Relaxed structures from a DFT study of interstitial B at the coincidence interface of NiAl(110) with Ta-terminated WC-type TaN(0001)

They can include metastable forms and reference structures, such as a clean host or a free molecule. Learned potentials proposed many of the starting structures, and made any amorphous part.

A slab (Al78BN60Ni78Ta80), relaxed in r2SCAN with the first 66 atoms held:
297
Lattice="-8.5906 8.0993 0 -5.7271 -12.149 0 0 0 34.22" pbc="T T F"
N -5.776 -12.077 13.678
N -7.926 -10.06 13.691
N -5.057 -9.253 13.666
N -7.192 -7.238 13.715
N -4.347 -6.405 13.658
N -9.377 -5.212 13.719
N -6.496 -4.389 13.7
N -3.619 -3.574 13.664
N -11.529 -3.186 13.681
N -8.662 -2.391 13.712
N -5.774 -1.571 13.706
N -2.891 -0.736 13.701
N -10.801 -0.348 13.687
N -7.946 0.446 13.712
N -5.075 1.257 13.721
N -10.095 2.502 13.665
N -7.24 3.281 13.685
N -4.354 4.089 13.689
N -9.35 5.323 13.689
N -6.504 6.116 13.692
Ta -6.258 -10.439 15.127
Ta -10.57 -6.49 15.116
Ta -4.807 -4.744 15.087
Ta -12.706 -4.4 15.136
Ta -1.972 -3.976 15.134
Ta -4.045 -1.955 15.143
Ta -12.017 -1.556 15.139
Ta -1.183 -1.141 15.142
Ta -11.3 1.288 15.13
Ta -8.502 2.066 15.136
Ta -8.389 -8.433 15.154
Ta -5.473 -7.631 15.151
Ta -7.681 -5.612 15.211
Ta -9.924 -3.611 15.167
Ta -6.971 -2.798 15.161
Ta -9.159 -0.771 15.153
Ta -6.274 0.002 15.209
Ta -3.388 0.92 15.209
Ta -5.632 2.887 15.154
Ta -7.689 4.861 15.161
Ni -6.776 -7.657 17.292
Ni -6.16 -3.87 17.343
Ni -3.618 -3.742 17.341
Ni -8.66 -3.427 17.311
Ni -9.226 4.608 17.335
Al -5 -9.488 17.447
Ni -9.249 -7.402 17.401
Al -4.876 -5.99 17.439
Ni -12.14 -3.371 17.392
Ni -11.786 0.283 17.415
Ni -0.622 0.339 17.368
Ni -8.971 0.642 17.386
Ni -6.026 4.74 17.429
Al -7.783 -9.829 17.483
Al -10.506 -5.218 17.467
Al -10.401 -1.681 17.462
Al -2.237 -1.731 17.526
Al -7.613 -1.33 17.498
Al -10.517 2.52 17.458
Al -7.501 2.811 17.491
Al -7.726 6.531 17.461
Al -5.051 -1.598 17.575
Ni -3.52 0.257 17.595
Ni -6.215 0.777 17.558
Al -4.656 2.576 17.6
Al -7.745 -5.571 17.841
B -5.048 1.25 5.12
Ta -6.237 -10.47 6.509
Ta -8.43 -8.47 6.513
Ta -5.557 -7.643 6.499
Ta -10.552 -6.406 6.514
Ta -7.701 -5.631 6.509
Ta -4.824 -4.795 6.5
Ta -12.695 -4.395 6.506
Ta -1.96 -3.991 6.499
Ta -9.841 -3.594 6.509
Ta -6.985 -2.803 6.513
Ta -4.12 -1.943 6.508
Ta -11.984 -1.565 6.502
Ta -1.228 -1.166 6.51
Ta -9.138 -0.767 6.513
Ta -6.28 0.029 6.467
Ta -3.361 0.856 6.469
Ta -11.254 1.274 6.498
Ta -8.376 2.073 6.507
Ta -5.549 2.913 6.463
Ta -7.696 4.931 6.509
N -5.774 -12.092 7.976
N -7.914 -10.056 7.983
N -5.063 -9.256 7.972
N -10.063 -8.033 7.984
N -7.217 -7.237 7.97
N -4.35 -6.422 7.961
N -12.224 -6.016 7.979
N -9.361 -5.211 7.982
N -6.502 -4.404 7.975
N -3.634 -3.585 7.96
N -11.507 -3.183 7.976
N -8.65 -2.382 7.981
N -5.778 -1.586 7.984
N -2.911 -0.772 7.983
N -10.793 -0.35 7.972
N -7.951 0.46 7.982
N -5.069 1.269 7.977
N -10.074 2.486 7.96
N -7.234 3.298 7.98
N -9.358 5.323 7.974
Ta -6.261 -10.469 9.381
Ta -8.409 -8.447 9.385
Ta -5.545 -7.634 9.375
Ta -10.556 -6.425 9.387
Ta -7.694 -5.614 9.388
Ta -4.83 -4.801 9.372
Ta -12.703 -4.396 9.382
Ta -1.965 -3.99 9.372
Ta -9.84 -3.589 9.388
Ta -6.978 -2.78 9.388
Ta -4.114 -1.967 9.38
Ta -11.988 -1.56 9.378
Ta -1.25 -1.155 9.383
Ta -9.125 -0.754 9.387
Ta -6.262 0.055 9.377
Ta -3.399 0.868 9.376
Ta -11.273 1.274 9.371
Ta -8.411 2.08 9.379
Ta -5.546 2.888 9.373
Ta -7.693 4.916 9.383
N -5.78 -12.09 10.825
N -5.067 -9.253 10.821
N -7.216 -7.229 10.834
N -4.351 -6.42 10.814
N -9.359 -5.212 10.838
N -6.505 -4.401 10.832
N -3.635 -3.581 10.818
N -11.509 -3.184 10.829
N -8.648 -2.377 10.837
N -5.784 -1.562 10.834
N -2.919 -0.747 10.83
N -10.794 -0.348 10.824
N -7.928 0.456 10.833
N -5.068 1.267 10.83
N -2.207 2.08 10.83
N -10.078 2.487 10.817
N -7.214 3.29 10.828
N -4.355 4.098 10.831
N -9.361 5.324 10.824
N -6.499 6.128 10.83
Ta -4.83 -4.795 12.249
Ta -6.26 -10.466 12.26
Ta -8.409 -8.447 12.273
Ta -5.544 -7.629 12.261
Ta -10.557 -6.43 12.268
Ta -7.693 -5.613 12.293
Ta -12.704 -4.4 12.263
Ta -1.963 -3.984 12.252
Ta -9.842 -3.593 12.278
Ta -6.981 -2.778 12.279
Ta -4.11 -1.956 12.269
Ta -11.988 -1.56 12.261
Ta -1.246 -1.15 12.267
Ta -9.126 -0.759 12.274
Ta -6.26 0.051 12.284
Ta -3.397 0.869 12.282
Ta -11.273 1.277 12.254
Ta -8.412 2.075 12.265
Ta -5.548 2.879 12.273
Ta -7.694 4.913 12.267
Ni -3.435 -5.667 19.428
Al -13.469 -3.555 19.447
Ni -11.995 -1.536 19.423
Ni -6.353 -9.672 19.491
Al -4.87 -7.679 19.483
Al -10.543 -7.562 19.539
Ni -11.954 -5.51 19.453
Al -4.856 -3.608 19.5
Al -2.027 -3.603 19.461
Al -10.519 -3.488 19.489
Ni -9.03 -1.497 19.508
Al -2.007 0.431 19.516
Al -10.501 0.484 19.459
Al -7.67 0.566 19.531
Ni -9.09 2.556 19.455
Al -7.677 4.614 19.463
Ni -9.185 6.552 19.459
Al -7.747 -7.629 19.558
Ni -6.205 -5.625 19.613
Al -7.641 -3.53 19.555
Ni -3.508 -1.566 19.589
Ni -6.282 -1.494 19.619
Al -4.858 0.511 19.599
Ni -3.382 2.491 19.603
Ni -6.215 2.583 19.571
Ni -9.197 -5.55 19.653
Al -4.84 -9.625 21.499
Ni -6.259 -7.586 21.542
Ni -12.02 -3.53 21.476
Ni -3.41 -3.522 21.522
Al -10.561 -1.531 21.504
Al -1.972 -1.53 21.541
Ni -11.974 0.478 21.48
Ni -9.135 0.502 21.534
Ni -0.544 0.494 21.518
Al -10.567 2.526 21.492
Al -7.719 2.541 21.541
Ni -6.281 4.535 21.529
Ni -9.144 4.554 21.468
Al -7.709 6.578 21.497
Al -7.689 -9.621 21.578
Ni -9.144 -7.575 21.589
Al -10.613 -5.56 21.582
Al -7.691 -5.572 21.584
Al -4.791 -5.586 21.561
Ni -9.135 -3.565 21.55
Ni -6.246 -3.565 21.577
Al -7.709 -1.525 21.588
Al -4.854 -1.517 21.609
Ni -6.285 0.524 21.602
Ni -3.401 0.494 21.592
Al -4.829 2.532 21.595
Al -4.814 -7.586 23.546
Al -10.589 -3.552 23.548
Al -13.424 -3.543 23.539
Al -1.962 -3.538 23.541
Al -10.575 0.502 23.543
Al -7.725 4.551 23.542
Ni -6.241 -9.606 23.571
Al -7.685 -7.588 23.578
Ni -12.03 -5.582 23.578
Ni -9.147 -5.575 23.598
Ni -6.246 -5.557 23.597
Ni -3.381 -5.554 23.571
Al -7.709 -3.548 23.578
Al -4.816 -3.536 23.58
Ni -11.998 -1.52 23.555
Ni -9.161 -1.533 23.579
Ni -6.277 -1.526 23.611
Ni -3.383 -1.5 23.598
Al -7.725 0.496 23.581
Al -4.838 0.511 23.598
Al -1.954 0.519 23.573
Ni -9.154 2.52 23.566
Ni -6.298 2.519 23.591
Ni -3.398 2.545 23.599
Al -4.861 4.551 23.58
Ni -9.124 6.592 23.567
Ni -6.252 -11.633 25.575
Al -7.686 -9.605 25.599
Al -4.828 -9.61 25.591
Ni -9.136 -7.589 25.574
Ni -6.243 -7.579 25.568
Al -10.586 -5.576 25.598
Al -7.699 -5.566 25.605
Al -4.816 -5.557 25.6
Ni -9.157 -3.553 25.568
Ni -12.009 -3.543 25.567
Ni -6.264 -3.541 25.578
Ni -3.382 -3.526 25.575
Al -10.578 -1.525 25.594
Al -7.718 -1.526 25.605
Al -4.832 -1.511 25.613
Al -1.957 -1.509 25.604
Ni -11.989 0.508 25.57
Ni -9.157 0.501 25.578
Ni -6.288 0.504 25.584
Ni -3.388 0.513 25.581
Al -10.565 2.536 25.597
Al -7.722 2.526 25.601
Al -4.845 2.53 25.606
Ni -6.297 4.544 25.573
Ni -9.137 4.557 25.566
Al -7.709 6.579 25.599
Ni -6.257 -9.609 27.511
Ni -12.009 -5.571 27.517
Ni -9.146 -5.57 27.505
Ni -6.257 -5.559 27.507
Ni -3.396 -5.56 27.519
Ni -11.999 -1.516 27.513
Ni -9.148 -1.521 27.513
Ni -6.278 -1.517 27.514
Ni -3.392 -1.509 27.517
Ni -9.144 2.529 27.52
Ni -6.285 2.529 27.512
Ni -3.399 2.538 27.507
Ni -9.127 6.589 27.522
Al -7.694 -7.586 27.684
Al -4.832 -7.584 27.696
Al -13.424 -3.538 27.7
Al -10.574 -3.547 27.694
Al -7.71 -3.544 27.687
Al -4.831 -3.534 27.69
Al -1.968 -3.536 27.7
Al -10.573 0.506 27.701
Al -7.712 0.503 27.698
Al -4.838 0.511 27.69
Al -1.966 0.518 27.697
Al -7.711 4.554 27.698
Al -4.846 4.553 27.686

A slab (Al78BN60Ni78Ta80), relaxed in r2SCAN with the first 66 atoms held:
297
Lattice="-8.5906 8.0993 0 -5.7271 -12.149 0 0 0 34.22" pbc="T T F"
N -5.776 -12.077 13.678
N -7.926 -10.06 13.691
N -5.057 -9.253 13.666
N -7.192 -7.238 13.715
N -4.347 -6.405 13.658
N -9.377 -5.212 13.719
N -6.496 -4.389 13.7
N -3.619 -3.574 13.664
N -11.529 -3.186 13.681
N -8.662 -2.391 13.712
N -5.774 -1.571 13.706
N -2.891 -0.736 13.701
N -10.801 -0.348 13.687
N -7.946 0.446 13.712
N -5.075 1.257 13.721
N -10.095 2.502 13.665
N -7.24 3.281 13.685
N -4.354 4.089 13.689
N -9.35 5.323 13.689
N -6.504 6.116 13.692
Ta -6.258 -10.439 15.127
Ta -10.57 -6.49 15.116
Ta -4.807 -4.744 15.087
Ta -12.706 -4.4 15.136
Ta -1.972 -3.976 15.134
Ta -4.045 -1.955 15.143
Ta -12.017 -1.556 15.139
Ta -1.183 -1.141 15.142
Ta -11.3 1.288 15.13
Ta -8.502 2.066 15.136
Ta -8.389 -8.433 15.154
Ta -5.473 -7.631 15.151
Ta -7.681 -5.612 15.211
Ta -9.924 -3.611 15.167
Ta -6.971 -2.798 15.161
Ta -9.159 -0.771 15.153
Ta -6.274 0.002 15.209
Ta -3.388 0.92 15.209
Ta -5.632 2.887 15.154
Ta -7.689 4.861 15.161
Ni -6.776 -7.657 17.292
Ni -6.16 -3.87 17.343
Ni -3.618 -3.742 17.341
Ni -8.66 -3.427 17.311
Ni -9.226 4.608 17.335
Al -5 -9.488 17.447
Ni -9.249 -7.402 17.401
Al -4.876 -5.99 17.439
Ni -12.14 -3.371 17.392
Ni -11.786 0.283 17.415
Ni -0.622 0.339 17.368
Ni -8.971 0.642 17.386
Ni -6.026 4.74 17.429
Al -7.783 -9.829 17.483
Al -10.506 -5.218 17.467
Al -10.401 -1.681 17.462
Al -2.237 -1.731 17.526
Al -7.613 -1.33 17.498
Al -10.517 2.52 17.458
Al -7.501 2.811 17.491
Al -7.726 6.531 17.461
Al -5.051 -1.598 17.575
Ni -3.52 0.257 17.595
Ni -6.215 0.777 17.558
Al -4.656 2.576 17.6
Al -7.745 -5.571 17.841
Ta -6.258 -10.475 6.503
Ta -8.406 -8.45 6.508
Ta -5.543 -7.64 6.502
Ta -10.552 -6.427 6.508
Ta -7.69 -5.615 6.509
Ta -4.827 -4.804 6.502
Ta -12.7 -4.402 6.503
Ta -1.962 -3.995 6.5
Ta -9.836 -3.592 6.508
Ta -6.974 -2.78 6.509
Ta -4.111 -1.969 6.506
Ta -11.984 -1.567 6.502
Ta -1.247 -1.16 6.503
Ta -9.12 -0.757 6.507
Ta -6.257 0.053 6.511
Ta -3.395 0.864 6.509
Ta -11.268 1.269 6.5
Ta -8.403 2.077 6.505
Ta -5.541 2.887 6.509
Ta -7.688 4.912 6.504
N -5.781 -12.094 7.971
N -7.931 -10.069 7.976
N -5.065 -9.259 7.97
N -7.215 -7.234 7.976
N -4.35 -6.424 7.968
N -12.223 -6.021 7.973
N -9.361 -5.211 7.978
N -6.5 -4.399 7.976
N -3.634 -3.588 7.97
N -11.507 -3.186 7.973
N -8.645 -2.377 7.978
N -5.783 -1.565 7.979
N -2.918 -0.753 7.975
N -10.791 -0.351 7.971
N -7.928 0.458 7.977
N -5.066 1.268 7.98
N -10.075 2.484 7.969
N -7.212 3.293 7.975
N -4.35 4.103 7.978
N -9.36 5.32 7.97
Ta -6.262 -10.47 9.376
Ta -8.41 -8.447 9.384
Ta -5.546 -7.635 9.376
Ta -10.556 -6.425 9.383
Ta -7.694 -5.612 9.387
Ta -4.831 -4.8 9.374
Ta -12.704 -4.398 9.377
Ta -1.965 -3.99 9.372
Ta -9.841 -3.589 9.384
Ta -6.978 -2.778 9.386
Ta -4.114 -1.965 9.381
Ta -11.988 -1.563 9.375
Ta -1.249 -1.156 9.378
Ta -9.125 -0.754 9.383
Ta -6.262 0.056 9.389
Ta -3.398 0.868 9.387
Ta -11.272 1.273 9.372
Ta -8.409 2.08 9.379
Ta -5.546 2.889 9.386
Ta -7.693 4.915 9.378
N -5.781 -12.09 10.821
N -7.933 -10.067 10.83
N -5.067 -9.255 10.82
N -7.216 -7.229 10.834
N -4.351 -6.42 10.815
N -9.36 -5.211 10.836
N -6.505 -4.399 10.831
N -3.634 -3.581 10.818
N -11.509 -3.185 10.825
N -8.648 -2.376 10.834
N -5.784 -1.563 10.836
N -2.918 -0.748 10.831
N -10.793 -0.349 10.823
N -7.93 0.456 10.834
N -5.067 1.267 10.839
N -10.078 2.487 10.818
N -7.216 3.291 10.829
N -4.353 4.099 10.832
N -9.36 5.324 10.822
N -6.499 6.127 10.825
Ta -4.83 -4.795 12.249
Ta -6.259 -10.466 12.259
Ta -8.408 -8.447 12.274
Ta -5.544 -7.629 12.261
Ta -10.557 -6.43 12.267
Ta -7.693 -5.613 12.292
Ta -12.704 -4.401 12.261
Ta -1.963 -3.984 12.253
Ta -9.842 -3.593 12.277
Ta -6.981 -2.778 12.279
Ta -4.109 -1.957 12.27
Ta -11.988 -1.561 12.26
Ta -1.245 -1.15 12.267
Ta -9.127 -0.76 12.274
Ta -6.261 0.051 12.289
Ta -3.397 0.869 12.286
Ta -11.273 1.276 12.254
Ta -8.413 2.075 12.266
Ta -5.548 2.88 12.277
Ta -7.694 4.914 12.266
Ni -3.436 -5.672 19.427
Al -13.472 -3.558 19.446
Ni -11.995 -1.54 19.423
Ni -6.362 -9.677 19.493
Al -4.876 -7.684 19.477
Al -10.545 -7.568 19.543
Ni -11.953 -5.511 19.452
Al -4.857 -3.617 19.496
Al -2.023 -3.608 19.459
Al -10.516 -3.491 19.484
Ni -9.026 -1.501 19.51
Al -2.013 0.425 19.519
Al -10.496 0.481 19.454
Al -7.664 0.561 19.534
Ni -9.079 2.551 19.456
Al -7.671 4.61 19.466
Ni -9.185 6.548 19.458
Al -7.756 -7.636 19.558
Ni -6.212 -5.631 19.614
Al -7.642 -3.535 19.553
Ni -3.511 -1.575 19.586
Ni -6.281 -1.502 19.618
Al -4.859 0.505 19.604
Ni -3.39 2.483 19.612
Ni -6.211 2.578 19.579
Ni -9.199 -5.555 19.65
Al -4.842 -9.635 21.488
Ni -6.27 -7.603 21.535
Ni -9.133 -3.572 21.546
Ni -12.017 -3.539 21.471
Ni -3.412 -3.535 21.514
Al -10.557 -1.537 21.496
Al -1.974 -1.542 21.534
Ni -11.974 0.467 21.462
Ni -9.126 0.497 21.529
Ni -0.553 0.486 21.519
Al -10.565 2.516 21.479
Ni -9.135 4.542 21.469
Ni -6.273 4.528 21.544
Al -7.709 6.57 21.491
Al -7.706 -9.632 21.59
Ni -9.152 -7.584 21.6
Al -10.61 -5.57 21.578
Al -7.694 -5.585 21.582
Al -4.796 -5.6 21.552
Ni -6.249 -3.579 21.572
Al -7.706 -1.533 21.587
Al -4.857 -1.529 21.607
Ni -6.276 0.512 21.616
Ni -3.41 0.479 21.606
Al -7.704 2.531 21.553
Al -4.83 2.521 21.617
Ni -6.232 -9.62 23.55
Al -4.814 -7.599 23.528
Al -13.427 -3.558 23.529
Al -10.589 -3.565 23.542
Al -1.961 -3.551 23.529
Ni -11.995 -1.538 23.536
Al -10.577 0.485 23.526
Ni -9.164 2.504 23.544
Ni -9.124 6.576 23.549
Al -7.693 -7.602 23.584
Ni -12.023 -5.588 23.557
Ni -9.148 -5.578 23.589
Ni -6.249 -5.567 23.59
Ni -3.385 -5.566 23.551
Al -7.708 -3.562 23.576
Al -4.817 -3.551 23.572
Ni -9.159 -1.55 23.573
Ni -6.276 -1.551 23.604
Ni -3.391 -1.525 23.579
Al -7.718 0.482 23.59
Al -4.838 0.499 23.639
Al -1.964 0.506 23.582
Ni -6.277 2.504 23.635
Ni -3.419 2.53 23.646
Al -7.716 4.534 23.551
Al -4.858 4.534 23.619
Ni -11.99 0.49 25.549
Ni -6.243 -11.659 25.569
Al -7.636 -9.619 25.57
Al -4.815 -9.632 25.564
Ni -9.118 -7.625 25.622
Ni -6.226 -7.588 25.553
Al -10.585 -5.611 25.592
Al -7.686 -5.579 25.598
Al -4.806 -5.564 25.579
Ni -12.017 -3.58 25.559
Ni -9.165 -3.581 25.566
Ni -6.255 -3.546 25.576
Ni -3.377 -3.526 25.564
Al -10.59 -1.553 25.574
Al -7.73 -1.545 25.599
Al -4.832 -1.509 25.607
Al -1.958 -1.517 25.581
Ni -9.176 0.475 25.564
Ni -6.302 0.508 25.633
Ni -3.376 0.524 25.632
Al -10.58 2.522 25.569
Al -7.772 2.506 25.568
Ni -9.148 4.547 25.56
Ni -6.306 4.499 25.622
Al -7.708 6.55 25.575
Al -4.841 2.513 25.745
Ni -6.195 -9.623 27.505
Ni -12.028 -5.591 27.499
Ni -9.126 -5.576 27.489
Ni -6.206 -5.55 27.496
Ni -3.385 -5.573 27.506
Ni -9.199 -1.568 27.501
Ni -12.014 -1.543 27.501
Ni -6.298 -1.549 27.498
Ni -3.371 -1.529 27.501
Ni -9.207 2.503 27.51
Ni -9.127 6.568 27.506
Ni -6.594 2.491 27.631
Ni -3.083 2.537 27.635
Al -4.808 -7.591 27.692
Al -10.565 -7.538 27.721
Al -7.61 -7.536 27.701
Al -13.41 -3.567 27.704
Al -10.585 -3.584 27.688
Al -7.71 -3.563 27.677
Al -4.82 -3.535 27.684
Al -1.983 -3.547 27.703
Al -7.796 0.416 27.714
Al -4.844 0.413 27.725
Al -10.597 0.475 27.698
Al -1.899 0.458 27.72
Al -7.775 4.573 27.719
B -4.839 2.513 28.214

A slab (Al78BN60Ni78Ta80), relaxed in r2SCAN with the first 66 atoms held:
297
Lattice="-8.5906 8.0993 0 -5.7271 -12.149 0 0 0 34.22" pbc="T T F"
N -5.776 -12.077 13.678
N -7.926 -10.06 13.691
N -5.057 -9.253 13.666
N -7.192 -7.238 13.715
N -4.347 -6.405 13.658
N -9.377 -5.212 13.719
N -6.496 -4.389 13.7
N -3.619 -3.574 13.664
N -11.529 -3.186 13.681
N -8.662 -2.391 13.712
N -5.774 -1.571 13.706
N -2.891 -0.736 13.701
N -10.801 -0.348 13.687
N -7.946 0.446 13.712
N -5.075 1.257 13.721
N -10.095 2.502 13.665
N -7.24 3.281 13.685
N -4.354 4.089 13.689
N -9.35 5.323 13.689
N -6.504 6.116 13.692
Ta -6.258 -10.439 15.127
Ta -10.57 -6.49 15.116
Ta -4.807 -4.744 15.087
Ta -12.706 -4.4 15.136
Ta -1.972 -3.976 15.134
Ta -4.045 -1.955 15.143
Ta -12.017 -1.556 15.139
Ta -1.183 -1.141 15.142
Ta -11.3 1.288 15.13
Ta -8.502 2.066 15.136
Ta -8.389 -8.433 15.154
Ta -5.473 -7.631 15.151
Ta -7.681 -5.612 15.211
Ta -9.924 -3.611 15.167
Ta -6.971 -2.798 15.161
Ta -9.159 -0.771 15.153
Ta -6.274 0.002 15.209
Ta -3.388 0.92 15.209
Ta -5.632 2.887 15.154
Ta -7.689 4.861 15.161
Ni -6.776 -7.657 17.292
Ni -6.16 -3.87 17.343
Ni -3.618 -3.742 17.341
Ni -8.66 -3.427 17.311
Ni -9.226 4.608 17.335
Al -5 -9.488 17.447
Ni -9.249 -7.402 17.401
Al -4.876 -5.99 17.439
Ni -12.14 -3.371 17.392
Ni -11.786 0.283 17.415
Ni -0.622 0.339 17.368
Ni -8.971 0.642 17.386
Ni -6.026 4.74 17.429
Al -7.783 -9.829 17.483
Al -10.506 -5.218 17.467
Al -10.401 -1.681 17.462
Al -2.237 -1.731 17.526
Al -7.613 -1.33 17.498
Al -10.517 2.52 17.458
Al -7.501 2.811 17.491
Al -7.726 6.531 17.461
Al -5.051 -1.598 17.575
Ni -3.52 0.257 17.595
Ni -6.215 0.777 17.558
Al -4.656 2.576 17.6
Al -7.745 -5.571 17.841
Ta -6.258 -10.475 6.503
Ta -8.406 -8.45 6.508
Ta -5.543 -7.64 6.502
Ta -10.552 -6.427 6.508
Ta -7.691 -5.615 6.509
Ta -4.827 -4.804 6.502
Ta -12.7 -4.401 6.503
Ta -1.962 -3.995 6.5
Ta -9.836 -3.592 6.508
Ta -6.974 -2.78 6.509
Ta -4.111 -1.969 6.506
Ta -11.984 -1.567 6.502
Ta -1.247 -1.16 6.503
Ta -9.12 -0.757 6.507
Ta -6.257 0.053 6.511
Ta -3.395 0.864 6.509
Ta -11.268 1.269 6.5
Ta -8.404 2.077 6.505
Ta -5.541 2.887 6.509
Ta -7.688 4.912 6.504
N -5.781 -12.094 7.971
N -7.931 -10.069 7.976
N -5.066 -9.259 7.97
N -7.215 -7.234 7.976
N -4.35 -6.424 7.968
N -12.223 -6.021 7.973
N -9.361 -5.211 7.978
N -6.5 -4.399 7.976
N -3.634 -3.587 7.97
N -11.507 -3.186 7.973
N -8.645 -2.376 7.978
N -5.783 -1.565 7.979
N -2.918 -0.753 7.975
N -10.791 -0.351 7.971
N -7.928 0.458 7.977
N -5.066 1.268 7.98
N -10.076 2.484 7.969
N -7.212 3.293 7.975
N -4.35 4.103 7.978
N -9.36 5.32 7.97
Ta -6.262 -10.47 9.376
Ta -8.41 -8.447 9.384
Ta -5.546 -7.635 9.376
Ta -10.557 -6.425 9.383
Ta -7.695 -5.612 9.387
Ta -4.831 -4.8 9.374
Ta -12.704 -4.398 9.377
Ta -1.965 -3.99 9.372
Ta -9.841 -3.589 9.384
Ta -6.978 -2.778 9.386
Ta -4.114 -1.965 9.381
Ta -11.988 -1.563 9.375
Ta -1.25 -1.156 9.378
Ta -9.125 -0.754 9.383
Ta -6.262 0.056 9.389
Ta -3.398 0.868 9.387
Ta -11.272 1.273 9.372
Ta -8.409 2.08 9.379
Ta -5.546 2.889 9.386
Ta -7.693 4.916 9.378
N -5.781 -12.09 10.821
N -7.933 -10.067 10.83
N -5.067 -9.255 10.82
N -7.216 -7.229 10.833
N -4.351 -6.42 10.815
N -9.36 -5.211 10.836
N -6.505 -4.399 10.831
N -3.634 -3.581 10.818
N -11.509 -3.185 10.825
N -8.648 -2.376 10.834
N -5.784 -1.563 10.836
N -2.918 -0.748 10.831
N -10.793 -0.349 10.823
N -7.93 0.456 10.834
N -5.067 1.267 10.839
N -10.078 2.487 10.818
N -7.216 3.291 10.829
N -4.353 4.099 10.832
N -9.36 5.324 10.822
N -6.499 6.127 10.825
Ta -4.83 -4.795 12.249
Ta -6.259 -10.466 12.259
Ta -8.408 -8.447 12.274
Ta -5.544 -7.629 12.261
Ta -10.557 -6.43 12.267
Ta -7.694 -5.613 12.292
Ta -12.704 -4.401 12.261
Ta -1.963 -3.984 12.253
Ta -9.843 -3.593 12.277
Ta -6.981 -2.778 12.279
Ta -4.109 -1.957 12.27
Ta -11.988 -1.561 12.26
Ta -1.246 -1.15 12.267
Ta -9.127 -0.759 12.274
Ta -6.261 0.051 12.289
Ta -3.397 0.869 12.286
Ta -11.273 1.277 12.254
Ta -8.413 2.075 12.266
Ta -5.548 2.88 12.277
Ta -7.694 4.913 12.266
Ni -3.431 -5.669 19.426
Ni -11.989 -1.54 19.431
Ni -6.344 -9.677 19.49
Al -4.86 -7.684 19.488
Al -10.545 -7.572 19.535
Ni -11.953 -5.516 19.452
Al -13.461 -3.559 19.45
Al -4.86 -3.615 19.499
Al -2.024 -3.606 19.457
Al -10.52 -3.493 19.495
Ni -9.035 -1.504 19.516
Al -2.003 0.426 19.512
Al -10.501 0.478 19.465
Al -7.676 0.557 19.533
Ni -9.088 2.55 19.452
Al -7.677 4.609 19.46
Ni -9.179 6.548 19.462
Al -7.743 -7.637 19.555
Ni -6.204 -5.634 19.61
Al -7.65 -3.539 19.561
Ni -3.507 -1.575 19.587
Ni -6.292 -1.506 19.62
Al -4.864 0.502 19.595
Ni -3.383 2.484 19.601
Ni -6.22 2.576 19.572
Ni -9.202 -5.561 19.651
Al -4.825 -9.635 21.511
Ni -6.251 -7.599 21.541
Ni -12.013 -3.543 21.491
Ni -3.407 -3.534 21.515
Al -10.559 -1.544 21.53
Al -1.967 -1.54 21.533
Ni -11.963 0.47 21.499
Ni -9.141 0.488 21.549
Ni -0.534 0.488 21.514
Al -10.561 2.514 21.487
Al -7.719 2.525 21.539
Ni -9.14 4.542 21.466
Ni -6.282 4.521 21.526
Al -7.707 6.568 21.497
Al -7.688 -9.634 21.564
Ni -9.146 -7.592 21.579
Al -10.616 -5.574 21.581
Al -7.692 -5.587 21.577
Al -4.79 -5.599 21.554
Ni -9.143 -3.584 21.566
Ni -6.254 -3.579 21.577
Al -7.723 -1.542 21.601
Al -4.855 -1.532 21.597
Ni -6.295 0.504 21.598
Ni -3.401 0.48 21.576
Al -4.834 2.515 21.587
Ni -6.251 -9.626 23.55
Ni -3.369 -5.565 23.548
Al -13.417 -3.561 23.55
Al -1.96 -3.554 23.534
Al -7.723 4.533 23.543
Al -7.684 -7.605 23.564
Al -4.805 -7.607 23.553
Ni -12.03 -5.612 23.57
Ni -9.154 -5.604 23.58
Ni -6.246 -5.576 23.579
Al -10.588 -3.569 23.589
Al -7.716 -3.566 23.586
Al -4.816 -3.558 23.567
Ni -9.177 -1.551 23.632
Ni -11.979 -1.54 23.607
Ni -6.265 -1.545 23.592
Ni -3.379 -1.523 23.579
Al -10.57 0.481 23.586
Al -7.729 0.478 23.591
Al -4.836 0.494 23.581
Al -1.955 0.498 23.556
Ni -9.152 2.514 23.555
Ni -6.299 2.505 23.585
Ni -3.401 2.529 23.579
Al -4.86 4.532 23.573
Ni -9.121 6.57 23.562
Al -7.702 -9.625 25.571
Al -4.879 -9.636 25.563
Ni -9.128 -7.592 25.563
Ni -6.257 -7.595 25.559
Al -10.585 -5.577 25.592
Al -7.698 -5.578 25.582
Al -4.814 -5.592 25.575
Ni -6.249 -3.573 25.569
Ni -3.39 -3.572 25.566
Ni -12.022 -3.545 25.617
Ni -9.14 -3.549 25.615
Al -7.665 -1.546 25.581
Al -4.816 -1.538 25.585
Al -1.97 -1.543 25.585
Ni -12.001 0.455 25.619
Ni -9.133 0.458 25.629
Ni -6.265 0.491 25.571
Ni -3.389 0.49 25.561
Ni -0.546 0.485 25.563
Al -10.561 2.491 25.589
Al -7.707 2.507 25.597
Al -4.831 2.519 25.585
Ni -9.145 4.523 25.566
Ni -6.286 4.534 25.573
Al -7.721 6.555 25.594
Al -10.571 -1.547 25.743
Ni -6.33 -9.642 27.503
Ni -12.026 -5.605 27.502
Ni -9.123 -5.593 27.489
Ni -6.255 -5.585 27.49
Ni -3.415 -5.589 27.5
Ni -6.204 -1.535 27.511
Ni -3.409 -1.543 27.507
Ni -9.123 2.516 27.505
Ni -6.228 2.536 27.502
Ni -3.386 2.521 27.496
Ni -9.179 6.535 27.512
Ni -12.313 -1.557 27.633
Al -7.709 -7.6 27.688
Al -4.898 -7.571 27.716
Al -13.509 -3.631 27.716
Al -10.576 -3.643 27.725
Al -7.638 -3.61 27.708
Al -4.815 -3.571 27.697
Al -1.978 -3.58 27.694
Ni -8.815 -1.526 27.65
Al -4.811 0.5 27.69
Al -1.992 0.479 27.696
Al -10.564 0.553 27.73
Al -7.622 0.55 27.719
Al -7.71 4.531 27.69
Al -4.832 4.549 27.68
B -10.567 -1.546 28.234
